Relaxed point defects in BeZnSn2As4 (I-4)

Each is one defect in a periodic cell, named by the atoms that it adds and removes. Nearby atoms may have rearranged, and its site needn't be the most stable one. Unless it was free, the lattice is the bulk crystal's, which may come from another functional.

One interstitial Sn atom (As24Be6Sn13Zn6, charge +2), loosely relaxed in r2SCAN:
49
Lattice="2.8652 -8.5957 -5.777 2.8652 8.5957 -5.777 8.5957 -2.8652 5.777" pbc="T T T"
Be 5.775 -0.011 -11.513
Zn 5.989 -2.756 -8.463
As 4.226 1.671 -7.184
As 4.21 -4.159 -7.111
As 7.309 -1.469 -7.027
Sn 5.753 -5.761 -5.724
Be 8.547 -2.813 -5.72
Sn 11.414 0.032 -5.689
Sn 5.676 0.079 -5.715
As 7.388 -4.219 -4.379
As 13.053 -4.184 -4.419
As 4.077 -1.532 -4.398
As 7.381 1.547 -4.372
As 4.22 4.241 -4.446
As 4.058 -7.228 -4.348
As 9.796 -1.514 -4.342
Sn 5.765 -8.506 -2.865
Zn 2.868 -5.681 -2.878
Zn 8.615 -5.738 -2.896
Sn 5.732 -2.87 -2.898
Zn 2.874 -0.046 -2.891
Zn 8.523 -0.034 -2.904
Sn 5.7 2.808 -2.864
Sn 11.433 -2.859 -2.847
As 10.019 1.279 -1.468
As 6.869 4.687 -1.512
As 4.383 -4.497 -1.374
As 10.095 -4.527 -1.377
As 1.36 -1.19 -1.359
As 7.066 -1.227 -1.38
As 4.345 1.186 -1.37
As 7.117 -6.896 -1.344
As 9.947 -10.395 -1.188
Sn 8.37 3.056 -0.223
Be 11.437 -0.042 -0.092
Be 5.73 -5.705 0.003
Be 11.451 -5.714 -0.014
Sn 8.549 -2.901 -0.025
Sn 2.963 -2.767 -0.032
Be 5.745 0.011 -0.036
As 10.252 -7.055 1.397
As 6.922 -4.372 1.402
As 10.194 -1.426 1.397
As 4.542 -1.257 1.405
As 6.95 1.33 1.381
Sn 10.103 1.553 1.529
Zn 5.694 -2.847 2.845
Sn 8.619 -5.681 2.883
Sn 8.398 -0.238 3.051

One interstitial Sn atom (As24Be6Sn13Zn6, charge +3, atomic moments summing to 0.6 μB), loosely relaxed in r2SCAN:
49
Lattice="2.8652 -8.5957 -5.777 2.8652 8.5957 -5.777 8.5957 -2.8652 5.777" pbc="T T T"
Sn 8.585 0.008 -8.654
Zn 5.784 -2.833 -8.635
Zn 5.72 2.85 -8.645
As 4.324 -4.056 -7.112
As 7.243 -1.609 -7.12
As 4.229 1.679 -7.113
Be 2.893 -8.54 -5.755
Sn 5.767 -5.768 -5.757
Be 2.89 -2.909 -5.809
Be 8.593 -2.804 -5.771
Sn 5.741 0.028 -5.751
Be 8.598 2.828 -5.797
Be 2.961 2.93 -5.751
Sn 11.45 0.021 -5.736
As 4.095 -7.221 -4.371
As 7.413 -4.225 -4.429
As 4.055 -1.516 -4.449
As 9.828 -1.513 -4.364
As 7.364 1.558 -4.377
As 13.204 -4.103 -4.29
As 4.102 4.259 -4.347
Sn 5.583 -3.049 -3.039
Zn 8.584 0.018 -2.983
Sn 5.755 2.917 -2.869
Zn 8.477 -5.634 -2.792
Sn 11.48 -2.806 -2.843
Zn 3.018 -0.13 -2.771
As 6.958 -1.39 -1.495
As 7.08 -6.97 -1.364
As 10.18 -4.582 -1.432
As 4.432 1.244 -1.383
As 10.248 1.457 -1.411
As 7.058 4.623 -1.392
As 10.064 -10.268 -1.314
As 4.344 -4.555 -1.341
As 1.385 -1.169 -1.327
Sn 8.61 0.002 -0.066
Sn 8.549 -3.106 -0.048
Sn 2.885 -2.855 0.022
Be 5.671 -0.039 -0.022
Sn 8.666 3.169 0.031
As 10.299 -7.093 1.363
As 6.866 -4.42 1.413
As 10.245 -1.43 1.448
As 4.511 -1.327 1.402
As 6.987 1.434 1.444
Sn 8.759 -5.568 2.75
Zn 5.736 -2.813 2.883
Sn 8.617 0.004 3.122

One interstitial Sn atom (As24Be6Sn13Zn6, charge +1, atomic moments summing to 0.6 μB), relaxed in r2SCAN:
49
Lattice="2.8652 -8.5957 -5.777 2.8652 8.5957 -5.777 8.5957 -2.8652 5.777" pbc="T T T"
Be 5.813 -0.036 -11.477
Zn 5.921 -2.741 -8.516
As 4.206 1.692 -7.18
As 4.213 -4.168 -7.119
As 7.282 -1.49 -7.056
Be 2.874 -2.866 -5.791
Be 8.598 2.876 -5.76
Sn 5.76 -5.759 -5.723
Be 8.529 -2.798 -5.731
Sn 11.429 0.013 -5.671
Sn 5.676 0.089 -5.738
As 4.142 4.265 -4.458
As 7.411 -4.228 -4.377
As 13.044 -4.181 -4.415
As 4.083 -1.534 -4.399
As 7.362 1.565 -4.359
As 4.086 -7.234 -4.331
As 9.771 -1.512 -4.344
Sn 5.789 -8.524 -2.855
Zn 8.63 -5.769 -2.891
Zn 2.882 -5.686 -2.868
Sn 5.741 -2.878 -2.902
Sn 11.43 -2.851 -2.853
Zn 2.883 -0.046 -2.887
Zn 8.527 -0.009 -2.901
Sn 5.665 2.872 -2.886
As 6.785 4.84 -1.619
As 10.063 1.245 -1.47
As 4.405 -4.506 -1.366
As 10.109 -4.537 -1.378
As 7.081 -1.238 -1.381
As 4.367 1.2 -1.378
As 7.126 -6.908 -1.323
As 1.397 -1.202 -1.335
As 9.969 -10.445 -1.133
Sn 8.27 3.114 -0.319
Be 5.763 0.021 -0.054
Be 11.437 -0.044 -0.078
Sn 8.559 -2.918 -0.01
Sn 2.99 -2.789 0.023
As 10.276 -7.058 1.4
As 6.938 -4.396 1.421
As 10.182 -1.428 1.413
As 4.6 -1.219 1.397
As 6.96 1.261 1.426
Sn 9.977 1.563 1.451
Zn 5.738 -2.823 2.835
Sn 8.648 -5.7 2.911
Sn 8.389 -0.269 3.103

As in place of one Be atom (As25Be5Sn12Zn6, charge +3), relaxed in r2SCAN:
48
Lattice="2.8652 -8.5957 -5.777 2.8652 8.5957 -5.777 8.5957 -2.8652 5.777" pbc="T T T"
Zn 5.841 -2.915 -8.62
Sn 8.638 -0.067 -8.606
Zn 5.631 2.931 -8.61
As 4.216 -4.045 -7.155
As 7.231 -1.648 -7.107
As 4.225 1.65 -7.126
Sn 5.802 -5.662 -5.831
Be 8.599 -2.875 -5.783
Be 8.579 2.829 -5.817
Sn 5.718 0.005 -5.735
Sn 11.405 0.045 -5.712
Sn 5.786 5.653 -5.712
As 7.394 -4.197 -4.37
As 4.061 -1.529 -4.381
As 9.782 -1.521 -4.395
As 7.386 1.513 -4.398
As 4.075 4.188 -4.392
As 4.173 -7.122 -4.278
As 13.016 -4.323 -4.279
Zn 2.924 0.096 -2.951
Zn 8.533 5.607 -2.959
Zn 8.603 -5.722 -2.898
Sn 5.734 -2.847 -2.889
Zn 8.57 -0.004 -2.9
Sn 5.741 2.845 -2.901
Sn 11.366 2.82 -2.948
Sn 11.399 -2.796 -2.829
As 9.994 -10.172 -1.506
As 1.463 -1.305 -1.498
As 7.095 -6.934 -1.403
As 4.395 -4.53 -1.408
As 10.086 -4.516 -1.382
As 7.083 -1.21 -1.383
As 4.385 1.214 -1.373
As 10.095 1.187 -1.388
As 7.065 4.506 -1.378
Sn 8.538 2.808 -0.064
Be 11.45 -5.696 -0.018
Sn 8.586 -2.853 -0.014
As 0.004 -0.002 -0.006
Be 5.746 -0.003 -0.02
Be 11.463 0.003 -0.021
As 6.927 -4.394 1.32
As 10.247 -1.34 1.348
As 10.25 -7.053 1.371
As 4.536 -1.346 1.386
As 6.918 1.343 1.394
Sn 8.665 0.056 2.832

As in place of one Zn atom (As25Be6Sn12Zn5, charge +3), relaxed in r2SCAN:
48
Lattice="2.8652 -8.5957 -5.777 2.8652 8.5957 -5.777 8.5957 -2.8652 5.777" pbc="T T T"
Zn 5.731 -2.867 -8.685
As 5.732 2.866 -8.656
Sn 8.64 -0.035 -8.591
As 4.241 -4.083 -7.176
As 7.238 -1.688 -7.161
As 4.199 1.592 -7.155
Sn 5.787 -5.66 -5.802
Be 2.96 -2.869 -5.795
Be 8.61 -2.891 -5.802
Be 14.226 -2.863 -5.801
Sn 11.434 -0.093 -5.786
Be 8.603 2.784 -5.776
Sn 5.813 -0.029 -5.745
Sn 5.646 5.782 -5.739
As 4.113 -7.251 -4.401
As 7.43 -4.225 -4.374
As 13.108 -4.249 -4.414
As 4.074 -1.483 -4.403
As 9.769 -1.545 -4.377
As 7.381 1.515 -4.361
As 4.071 4.208 -4.39
Sn 11.426 -2.946 -2.952
Sn 5.78 -2.817 -2.966
Zn 8.643 -5.753 -2.886
Zn 2.871 0.04 -2.909
Zn 8.58 -0.022 -2.88
Sn 5.716 2.869 -2.877
Zn 8.566 5.718 -2.908
Sn 11.376 2.915 -2.815
As 10.099 -10.246 -1.429
As 7.134 -6.947 -1.357
As 4.398 -4.455 -1.368
As 7.072 -1.234 -1.359
As 1.352 -1.147 -1.389
As 4.359 1.209 -1.371
As 10.062 1.207 -1.376
As 7.086 4.51 -1.392
As 10.11 -4.538 -1.333
Sn 8.608 -2.855 0.007
Be 5.723 0.007 -0.016
Be 11.454 0.075 -0.022
Sn 8.557 2.855 0.002
As 6.929 -4.369 1.346
As 10.271 -1.338 1.349
As 10.202 -7.056 1.389
As 4.507 -1.342 1.361
As 6.938 1.33 1.382
Sn 8.615 0.01 2.862

Be in place of one As atom (As23Be7Sn12Zn6, charge +1), loosely relaxed in r2SCAN:
48
Lattice="2.8652 -8.5957 -5.777 2.8652 8.5957 -5.777 8.5957 -2.8652 5.777" pbc="T T T"
Zn 5.795 -2.864 -8.658
Sn 8.386 0.046 -8.634
Zn 5.613 3.013 -8.475
As 4.237 -4.025 -7.203
As 7.258 -1.7 -7.089
As 4.243 1.566 -7.125
Sn 5.579 -5.752 -5.764
Sn 11.39 -0.028 -5.751
Be 2.9 2.858 -5.774
Be 8.597 -2.928 -5.748
Sn 5.759 -0.053 -5.711
Sn 5.763 5.739 -5.704
Be 4.228 -7.366 -4.566
As 7.327 -4.277 -4.408
As 13.149 -4.209 -4.361
As 9.779 -1.553 -4.354
As 4.059 -1.538 -4.374
As 7.392 1.518 -4.373
As 4.109 4.203 -4.379
Zn 8.558 -5.75 -2.894
Sn 5.754 -2.862 -2.901
Sn 11.445 -2.89 -2.878
Zn 2.923 0.037 -2.887
Zn 8.589 0.001 -2.868
Sn 5.75 2.865 -2.861
Zn 8.582 5.731 -2.884
As 10.118 -10.176 -1.369
As 7.06 -6.979 -1.392
As 10.064 -4.531 -1.377
As 1.427 -1.204 -1.363
As 7.066 -1.204 -1.362
As 10.142 1.208 -1.373
As 4.419 -4.49 -1.348
As 4.362 1.266 -1.348
As 7.123 4.512 -1.349
Be 11.207 5.473 -0.252
Be 5.766 -5.748 0.014
Be 11.476 -5.73 -0.045
Sn 8.599 -2.839 0.008
Be 5.696 0.009 -0.01
Sn 8.612 2.835 0.005
As 10.279 -7.13 1.335
As 6.965 -4.366 1.396
As 4.472 -1.267 1.449
As 10.265 -1.349 1.392
As 6.934 1.347 1.386
Sn 8.624 -5.737 2.898
Sn 8.628 0.044 2.864

Be in place of one Sn atom (As24Be7Sn11Zn6, charge -2), relaxed in r2SCAN:
48
Lattice="2.8652 -8.5957 -5.777 2.8652 8.5957 -5.777 8.5957 -2.8652 5.777" pbc="T T T"
Zn 5.769 -2.942 -8.737
Sn 8.59 -0.018 -8.674
As 4.236 -4.099 -7.162
As 7.204 -1.638 -7.154
As 4.235 1.646 -7.133
Sn 5.812 -5.781 -5.865
Be 8.626 -2.923 -5.874
Be 2.881 -2.87 -5.794
Sn 11.459 -0.013 -5.772
Sn 5.793 0.068 -5.688
Be 8.548 2.807 -5.72
Be 2.921 2.91 -5.717
Sn 5.688 5.651 -5.679
As 4.11 -7.238 -4.429
As 7.379 -4.221 -4.415
As 13.086 -4.246 -4.424
As 4.092 -1.51 -4.395
As 9.789 -1.534 -4.416
As 7.227 1.688 -4.213
As 4.248 4.035 -4.208
Zn 2.882 -5.74 -2.893
Zn 8.592 -5.749 -2.902
Sn 5.73 -2.88 -2.89
Sn 11.475 -2.857 -2.895
Zn 8.566 0.074 -2.949
Be 5.74 2.862 -2.905
Sn 11.462 2.873 -2.86
Zn 8.5 5.681 -2.852
Zn 2.964 0.036 -2.819
As 4.563 1.388 -1.557
As 6.903 4.34 -1.568
As 10.083 -10.266 -1.394
As 7.07 -6.955 -1.364
As 4.375 -4.52 -1.356
As 10.102 -4.511 -1.384
As 1.408 -1.234 -1.356
As 7.103 -1.219 -1.398
As 10.109 1.208 -1.354
Be 5.688 0.038 -0.091
Sn 8.515 2.908 -0.095
Sn 8.591 -2.864 0.022
As 10.241 -7.074 1.387
As 6.935 -4.392 1.397
As 10.26 -1.363 1.407
As 4.517 -1.342 1.354
As 6.94 1.338 1.353
Sn 8.584 -0.002 2.879
Be 8.6 -2.884 5.759

Zn in place of one As atom (As23Be6Sn12Zn7, charge +1), loosely relaxed in r2SCAN:
48
Lattice="2.8652 -8.5957 -5.777 2.8652 8.5957 -5.777 8.5957 -2.8652 5.777" pbc="T T T"
Zn 5.814 -2.846 -8.689
Sn 8.433 -0.005 -8.563
Zn 5.602 3.037 -8.455
As 4.23 -3.983 -7.249
As 7.259 -1.74 -7.057
As 4.25 1.567 -7.124
Sn 5.61 -5.684 -5.827
Sn 11.414 -0.025 -5.752
Be 2.905 2.868 -5.783
Be 8.622 -2.944 -5.734
Sn 5.774 -0.05 -5.714
Zn 4.052 -7.326 -4.512
As 7.343 -4.274 -4.394
As 13.167 -4.186 -4.387
As 4.063 -1.527 -4.381
As 9.795 -1.547 -4.359
As 7.409 1.526 -4.385
As 4.121 4.21 -4.395
Zn 8.577 -5.754 -2.895
Sn 5.757 -2.853 -2.908
Sn 11.461 -2.885 -2.885
Zn 2.918 0.05 -2.904
Zn 8.593 0.003 -2.875
Sn 5.765 2.87 -2.878
As 10.1 -10.174 -1.41
As 7.086 -6.974 -1.383
As 4.426 -4.48 -1.353
As 10.073 -4.519 -1.384
As 1.421 -1.212 -1.4
As 7.065 -1.191 -1.371
As 10.152 1.209 -1.388
As 4.361 1.28 -1.37
As 7.131 4.518 -1.364
Be 11.201 5.475 -0.308
Be 11.484 -5.714 -0.058
Be 5.778 -5.741 0.003
Sn 8.599 -2.83 -0.006
Be 5.695 0.032 -0.025
Sn 8.626 2.846 -0.013
Sn 2.898 -2.842 0.054
As 10.299 -7.126 1.33
As 6.969 -4.361 1.381
As 10.263 -1.334 1.376
As 4.466 -1.25 1.425
As 6.945 1.362 1.365
Sn 8.626 0.056 2.849
Sn 8.629 -5.737 2.873
Zn 5.701 -2.856 2.856

Zn in place of one As atom (As23Be6Sn12Zn7, charge +3), loosely relaxed in r2SCAN:
48
Lattice="2.8652 -8.5957 -5.777 2.8652 8.5957 -5.777 8.5957 -2.8652 5.777" pbc="T T T"
Zn 5.796 -2.889 -8.704
Sn 8.652 -0.036 -8.585
Zn 5.591 3.081 -8.464
As 7.218 -1.663 -7.154
As 4.249 1.575 -7.176
As 4.227 -4.07 -7.145
Sn 5.83 -5.613 -5.811
Be 8.627 -2.881 -5.791
Be 2.894 -2.842 -5.799
Be 2.898 2.863 -5.819
Be 8.584 2.863 -5.757
Sn 5.747 -0.018 -5.727
Sn 11.416 -0.033 -5.735
Sn 5.718 5.724 -5.745
Zn 3.799 -7.296 -4.567
As 13.118 -4.242 -4.366
As 4.075 -1.516 -4.38
As 9.774 -1.531 -4.368
As 7.38 1.511 -4.374
As 4.09 4.184 -4.405
As 7.413 -4.187 -4.33
Zn 8.635 -5.733 -2.864
Sn 11.433 -2.887 -2.898
Sn 5.745 -2.81 -2.872
Zn 2.889 0.026 -2.91
Zn 8.591 0.016 -2.879
Sn 5.736 2.876 -2.885
Zn 8.589 5.718 -2.882
As 10.115 -10.177 -1.387
As 7.108 -6.921 -1.359
As 4.418 -4.474 -1.357
As 10.108 -4.51 -1.355
As 1.401 -1.223 -1.404
As 7.104 -1.186 -1.363
As 10.131 1.209 -1.393
As 7.109 4.509 -1.373
As 4.361 1.21 -1.343
Be 11.17 5.41 -0.293
Sn 8.616 -2.832 0.002
Be 5.762 0.023 -0.015
Sn 8.595 2.825 -0.025
As 10.268 -7.108 1.332
As 6.961 -4.353 1.361
As 4.512 -1.308 1.354
As 10.287 -1.342 1.365
As 6.949 1.359 1.396
Sn 8.646 0.023 2.837
Sn 8.594 -5.736 2.879

Zn in place of one As atom (As23Be6Sn12Zn7, charge -3), loosely relaxed in r2SCAN:
48
Lattice="2.8652 -8.5957 -5.777 2.8652 8.5957 -5.777 8.5957 -2.8652 5.777" pbc="T T T"
Zn 5.797 2.737 -8.67
Zn 5.771 -2.807 -8.621
As 4.241 -4.059 -7.166
As 7.31 -1.639 -7.091
As 4.215 1.677 -7.063
Be 8.6 -2.888 -5.734
Sn 5.746 -0.023 -5.742
Sn 5.482 -5.872 -5.583
Zn 3.805 -7.486 -4.416
As 7.341 -4.254 -4.427
As 13.205 -4.09 -4.38
As 4.065 -1.534 -4.369
As 9.82 -1.51 -4.374
As 7.376 1.535 -4.37
As 4.084 4.241 -4.361
Sn 5.63 -8.518 -2.983
Zn 8.538 -5.744 -2.89
Sn 5.728 -2.927 -2.888
Sn 11.495 -2.821 -2.853
Zn 8.595 -0.001 -2.863
Zn 8.58 5.646 -2.933
Zn 2.88 0.008 -2.847
Sn 5.708 2.857 -2.83
As 10.036 -10.278 -1.451
As 7.068 -6.99 -1.374
As 4.322 -4.537 -1.366
As 10.104 -4.517 -1.391
As 1.313 -1.195 -1.373
As 7.067 -1.245 -1.375
As 4.333 1.249 -1.319
As 10.095 1.225 -1.344
As 7.107 4.492 -1.326
Sn 8.606 -8.592 -0.012
Be 5.735 -5.754 -0.033
Be 11.457 -5.745 -0.019
Sn 8.584 -2.888 0.021
Sn 2.881 -2.799 0.039
Be 5.68 -0.051 -0.011
Be 11.428 0.01 0.045
Sn 8.605 2.866 0.145
As 10.295 -7.144 1.389
As 6.954 -4.466 1.381
As 4.545 -1.37 1.447
As 10.22 -1.347 1.421
As 6.879 1.293 1.393
Sn 8.656 -5.787 2.873
Sn 8.568 0.02 2.923
Be 8.458 -2.902 5.59

Zn in place of one As atom (As23Be6Sn12Zn7, charge +2, atomic moments summing to 0.6 μB), loosely relaxed in r2SCAN:
48
Lattice="2.8652 -8.5957 -5.777 2.8652 8.5957 -5.777 8.5957 -2.8652 5.777" pbc="T T T"
Zn 5.805 -2.87 -8.697
Sn 8.535 -0.015 -8.588
Zn 5.592 3.057 -8.464
As 4.228 -4.022 -7.199
As 4.247 1.57 -7.151
As 7.237 -1.702 -7.106
Sn 5.716 -5.65 -5.81
Be 8.625 -2.908 -5.764
Be 2.888 -2.843 -5.818
Be 2.9 2.865 -5.801
Sn 5.757 -0.034 -5.721
Sn 11.411 -0.026 -5.747
Sn 5.744 5.737 -5.734
Zn 3.965 -7.323 -4.552
As 7.375 -4.223 -4.366
As 13.137 -4.22 -4.374
As 4.067 -1.521 -4.379
As 9.783 -1.537 -4.366
As 7.392 1.518 -4.38
As 4.106 4.197 -4.401
Zn 8.598 -5.74 -2.886
Sn 11.443 -2.885 -2.893
Sn 5.75 -2.831 -2.888
Zn 2.91 0.037 -2.899
Zn 8.593 0.01 -2.878
Sn 5.748 2.875 -2.879
Zn 8.588 5.725 -2.892
As 10.115 -10.171 -1.391
As 7.092 -6.946 -1.377
As 4.419 -4.48 -1.358
As 10.084 -4.516 -1.372
As 1.411 -1.215 -1.396
As 7.085 -1.188 -1.367
As 4.365 1.246 -1.353
As 10.142 1.211 -1.391
As 7.12 4.513 -1.368
Be 11.182 5.44 -0.292
Be 5.745 -5.736 0.01
Sn 8.609 -2.828 0.001
Be 5.729 0.023 -0.018
Sn 8.608 2.833 -0.019
As 10.282 -7.116 1.328
As 6.966 -4.357 1.37
As 4.493 -1.286 1.395
As 10.278 -1.34 1.375
As 6.945 1.359 1.382
Sn 8.637 0.041 2.843
Sn 8.612 -5.735 2.876

Sn in place of one Be atom (As24Be5Sn13Zn6, charge +2), loosely relaxed in r2SCAN:
48
Lattice="2.8652 -8.5957 -5.777 2.8652 8.5957 -5.777 8.5957 -2.8652 5.777" pbc="T T T"
Zn 5.811 -2.941 -8.593
Sn 8.666 -0.045 -8.599
Zn 5.658 2.943 -8.597
As 4.224 -4.081 -7.125
As 7.247 -1.644 -7.133
As 4.224 1.646 -7.138
Sn 5.82 -5.668 -5.794
Be 8.607 -2.859 -5.786
Sn 5.741 0.006 -5.762
Be 8.586 2.842 -5.805
Sn 11.419 0.054 -5.734
Sn 5.768 5.659 -5.738
As 7.414 -4.175 -4.37
As 4.095 -1.518 -4.411
As 9.799 -1.511 -4.4
As 7.388 1.516 -4.396
As 4.066 4.193 -4.396
As 4.241 -7.07 -4.214
As 12.944 -4.398 -4.217
Zn 2.943 0.072 -2.973
Sn 11.393 2.802 -2.952
Zn 8.508 5.641 -2.984
Zn 8.603 -5.719 -2.894
Sn 5.73 -2.85 -2.887
Zn 8.579 -0.006 -2.898
Sn 5.731 2.851 -2.903
Sn 11.384 -2.821 -2.82
As 9.927 -10.108 -1.573
As 1.518 -1.369 -1.565
As 7.1 -6.923 -1.378
As 4.394 -4.519 -1.38
As 10.073 -4.515 -1.354
As 7.086 -1.214 -1.383
As 4.38 1.213 -1.379
As 10.092 1.194 -1.383
As 7.066 4.518 -1.393
Sn 8.517 2.812 -0.059
Be 11.46 -5.707 -0.012
Sn 8.571 -2.86 0.009
Be 5.734 -0.014 -0.028
Be 11.457 -0.009 -0.018
As 6.925 -4.401 1.348
As 10.257 -7.075 1.367
As 4.503 -1.347 1.354
As 10.235 -1.342 1.361
As 6.902 1.345 1.373
Sn 8.639 0.073 2.827
Sn 8.594 -2.867 5.773

Sn in place of one Be atom (As24Be5Sn13Zn6, charge +1, atomic moments summing to 0.6 μB), relaxed in r2SCAN:
48
Lattice="2.8652 -8.5957 -5.777 2.8652 8.5957 -5.777 8.5957 -2.8652 5.777" pbc="T T T"
Sn 5.735 0.001 -11.546
Zn 5.8 -2.953 -8.595
Sn 8.667 -0.036 -8.603
Zn 5.668 2.94 -8.588
As 4.207 -4.066 -7.13
As 7.252 -1.658 -7.144
As 4.219 1.637 -7.146
Sn 5.812 -5.669 -5.801
Be 8.609 -2.862 -5.79
Sn 5.742 -0.009 -5.774
Sn 11.408 0.071 -5.743
Sn 5.776 5.654 -5.738
As 7.428 -4.168 -4.376
As 4.093 -1.521 -4.41
As 9.795 -1.518 -4.401
As 7.388 1.513 -4.407
As 4.057 4.18 -4.395
As 4.262 -7.046 -4.197
As 12.925 -4.419 -4.204
Zn 2.939 0.071 -2.978
Zn 8.518 5.674 -2.971
Zn 8.601 -5.716 -2.9
Sn 5.733 -2.86 -2.892
Zn 8.58 -0.009 -2.9
Sn 5.732 2.848 -2.908
Sn 11.414 2.814 -2.946
Sn 11.376 -2.839 -2.823
As 9.932 -10.076 -1.561
As 1.547 -1.37 -1.56
As 7.088 -6.892 -1.384
As 4.415 -4.531 -1.376
As 7.077 -1.205 -1.387
As 4.392 1.204 -1.384
As 10.094 1.196 -1.383
As 7.069 4.52 -1.402
As 10.076 -4.528 -1.345
Sn 8.51 2.808 -0.051
Be 5.729 -5.746 -0.021
Be 11.452 -5.717 -0.006
Sn 8.556 -2.868 0.005
Be 5.726 -0.023 -0.032
Be 11.451 -0.018 -0.021
As 10.266 -7.082 1.374
As 6.916 -4.394 1.373
As 4.51 -1.339 1.353
As 10.232 -1.341 1.36
As 6.886 1.343 1.367
Sn 8.626 0.078 2.82

Sn in place of one Zn atom (As24Be6Sn13Zn5, charge +2), loosely relaxed in r2SCAN:
48
Lattice="2.8652 -8.5957 -5.777 2.8652 8.5957 -5.777 8.5957 -2.8652 5.777" pbc="T T T"
Zn 5.725 -2.874 -8.68
Sn 8.636 -0.038 -8.62
As 4.228 -4.084 -7.169
As 7.235 -1.679 -7.164
As 4.139 1.541 -7.089
Sn 5.786 -5.683 -5.814
Be 8.606 -2.884 -5.804
Be 2.921 -2.844 -5.818
Sn 11.417 -0.058 -5.805
Be 8.623 2.814 -5.76
Sn 5.784 -0.043 -5.732
Sn 5.677 5.784 -5.721
As 4.164 -7.322 -4.475
As 7.406 -4.212 -4.384
As 13.113 -4.236 -4.408
As 4.071 -1.508 -4.386
As 9.779 -1.53 -4.39
As 7.388 1.515 -4.378
As 4.075 4.204 -4.389
Sn 2.866 -5.728 -2.885
Zn 8.607 -5.748 -2.898
Sn 11.417 -2.933 -2.943
Sn 5.779 -2.812 -2.925
Zn 2.871 0.026 -2.899
Zn 8.593 -0.008 -2.884
Sn 5.734 2.868 -2.887
Zn 8.587 5.721 -2.899
Sn 11.396 2.905 -2.842
As 10.096 -10.245 -1.403
As 7.1 -6.944 -1.38
As 10.092 -4.531 -1.37
As 1.358 -1.187 -1.395
As 7.097 -1.209 -1.362
As 4.38 1.213 -1.387
As 10.084 1.208 -1.377
As 7.094 4.51 -1.389
As 4.454 -4.413 -1.296
Sn 8.605 -2.859 0.009
Be 5.731 0.006 -0.015
Be 11.435 0.037 0.007
Sn 8.575 2.856 0.003
Be 11.401 5.705 -0.045
As 10.152 -6.997 1.31
As 6.937 -4.371 1.371
As 4.527 -1.343 1.382
As 10.245 -1.34 1.385
As 6.936 1.341 1.382
Sn 8.592 0.008 2.88

Zn in place of one Sn atom (As48Be12Sn23Zn13, charge -2), relaxed in r2SCAN:
96
Lattice="-8.5957 -8.5957 -5.777 8.5957 -8.5957 -5.777 5.7305 -5.7305 11.554" pbc="T T T"
Be -0.001 -17.187 -11.535
As 1.207 -15.837 -10.137
Zn -0.07 -14.364 -8.606
As 1.51 -13.128 -7.157
As -1.439 -15.611 -7.045
Be -2.832 -14.34 -5.812
Sn -0.008 -11.478 -5.774
Be -2.87 -8.602 -5.772
Be 2.849 -14.357 -5.743
Sn 5.739 -11.446 -5.742
As 1.58 -15.757 -4.508
As 4.061 -18.705 -4.395
As -1.648 -12.984 -4.383
As 4.076 -12.973 -4.391
As 1.649 -9.957 -4.398
As -4.097 -9.938 -4.381
As 7.388 -9.94 -4.365
As 4.093 -7.258 -4.386
As -1.652 -7.235 -4.393
Sn 0.057 -14.382 -2.95
Zn 2.819 -17.133 -2.942
Sn 5.728 -14.325 -2.878
Zn -2.869 -11.466 -2.896
Zn 2.862 -11.464 -2.872
Sn 0.001 -8.597 -2.892
Zn -2.875 -5.735 -2.871
Zn 2.872 -5.735 -2.896
Zn 8.653 -11.421 -2.83
Sn -5.788 -8.657 -2.828
Sn 5.786 -8.536 -2.829
As 1.349 -18.405 -1.409
As 4.365 -15.989 -1.39
As -4.384 -12.678 -1.383
As 1.334 -12.692 -1.392
As 7.077 -12.663 -1.382
As -1.358 -10.244 -1.383
As 4.389 -10.242 -1.397
As -4.396 -6.951 -1.391
As 1.356 -6.949 -1.383
As -1.358 -4.51 -1.376
As 4.376 -4.518 -1.382
As 10.03 -10.179 -1.27
Be 5.725 -17.191 0.001
Sn -2.85 -14.338 -0.031
Sn 2.859 -14.328 0
Sn 8.596 -14.309 0.003
Be 0.001 -11.465 -0.003
Be 5.744 -11.428 0.03
Be 11.428 -11.448 -0.035
Sn -2.885 -8.594 0.002
Sn 2.885 -8.6 0.002
Zn 8.594 -8.597 0.002
Be 0.002 -5.732 0.002
Sn 2.867 -2.866 0.005
As 7.017 -10.035 1.27
As 4.518 -18.555 1.385
As 1.206 -15.843 1.383
As 6.947 -15.834 1.385
As -1.217 -12.82 1.383
As 4.515 -12.816 1.374
As 10.241 -12.804 1.392
As 1.215 -10.101 1.382
As -1.221 -7.09 1.384
As 4.531 -7.083 1.38
As 1.2 -4.366 1.392
Sn 8.54 -11.406 2.829
Zn 5.776 -8.658 2.828
Sn 2.863 -17.196 2.885
Sn 8.588 -17.194 2.902
Zn -0.003 -14.329 2.894
Zn 5.727 -14.319 2.895
Zn 11.455 -14.315 2.888
Sn -2.876 -11.46 2.881
Sn 2.869 -11.458 2.884
Zn -0.002 -8.596 2.898
Sn 2.868 -5.732 2.873
As -1.52 -15.538 4.4
As 4.216 -15.545 4.394
As 9.954 -15.54 4.399
As 1.513 -13.109 4.394
As 7.258 -13.102 4.38
As 12.973 -13.111 4.4
As -1.513 -9.82 4.401
As 4.224 -9.8 4.383
As 1.512 -7.374 4.396
As 7.249 -7.392 4.36
Be 8.595 -14.321 5.777
Sn -0.01 -11.479 5.801
Sn 5.734 -11.464 5.763
Sn 11.443 -11.454 5.771
Be 2.867 -8.599 5.776
Be 8.594 -8.599 5.758
As 7.38 -9.953 7.156
As 1.647 -9.95 7.165
As 4.083 -7.234 7.158
Sn 5.731 -8.597 8.663
